Relaxed point defects in Fe2O3 (R-3c)

Each is one defect in a periodic cell, named by the atoms that it adds and removes. Nearby atoms may have rearranged, and its site needn't be the most stable one. Unless it was free, the lattice is the bulk crystal's, which may come from another functional.

One interstitial O atom (Fe24O37), relaxed in r2SCAN+U with the lattice free:
61
Lattice="-5.0574 -5.842 -4.6246 2.531 -1.46 9.246 0.0013 5.8454 18.4926" pbc="T T T"
O -4.308 -4.244 1.129
O -1.552 -2.93 1.112
Fe -2.543 -4.372 1.975
Fe 0.035 -0.007 2.063
O -3.318 -5.658 3.365
O -3.322 -3.012 3.447
O -0.728 -1.389 3.562
Fe -2.542 -1.457 4.327
Fe -2.56 -4.381 4.903
Fe -0.02 0 4.934
O -1.545 -5.813 5.787
O -1.794 -2.805 5.772
O 0.98 -1.452 5.774
O -1.776 -0.116 5.78
Fe -0.02 -2.918 6.591
Fe -2.556 -1.463 7.225
O -1.015 1.507 8.047
O -0.807 -4.259 8.071
O -3.547 -2.926 8.064
O -0.798 -1.577 8.067
Fe -0.042 0.072 8.839
Fe -2.571 -4.381 8.93
Fe -0.041 -2.974 9.464
O 1.199 -1.261 9.799
O -1.817 -3.046 10.359
O -4.287 -1.324 10.372
O -1.53 -0.005 10.376
O 0.739 1.306 10.394
O 0.459 -1.69 10.976
Fe -2.545 -1.45 11.245
Fe -0.018 2.925 11.235
Fe -2.538 -4.346 11.819
Fe -0.075 0.054 11.932
O -3.322 -2.789 12.694
O -3.343 -0.108 12.701
O 1.729 -0.121 12.703
O -0.827 1.617 12.72
O -1.055 -1.43 12.789
Fe -2.583 1.473 13.57
Fe -2.556 -1.456 14.174
Fe -0.026 2.941 14.156
O -1.564 -2.922 15.021
O -1.789 0.132 15.026
O 0.942 1.466 14.996
O -1.783 2.808 14.995
Fe -0.029 0.013 15.864
Fe -2.537 1.481 16.461
O -0.992 4.303 17.217
O -0.781 -1.334 17.325
O -3.517 0.016 17.329
O -0.792 1.335 17.322
Fe -2.536 -1.453 18.173
Fe -0.017 2.92 18.169
Fe -0.019 0.005 18.783
O -1.764 -0.117 19.622
O 0.762 1.575 19.633
O 0.757 4.247 19.663
Fe -2.552 -1.462 21.075
Fe -0.012 2.923 21.1
O -1.01 1.472 21.943
O 1.751 2.808 21.945
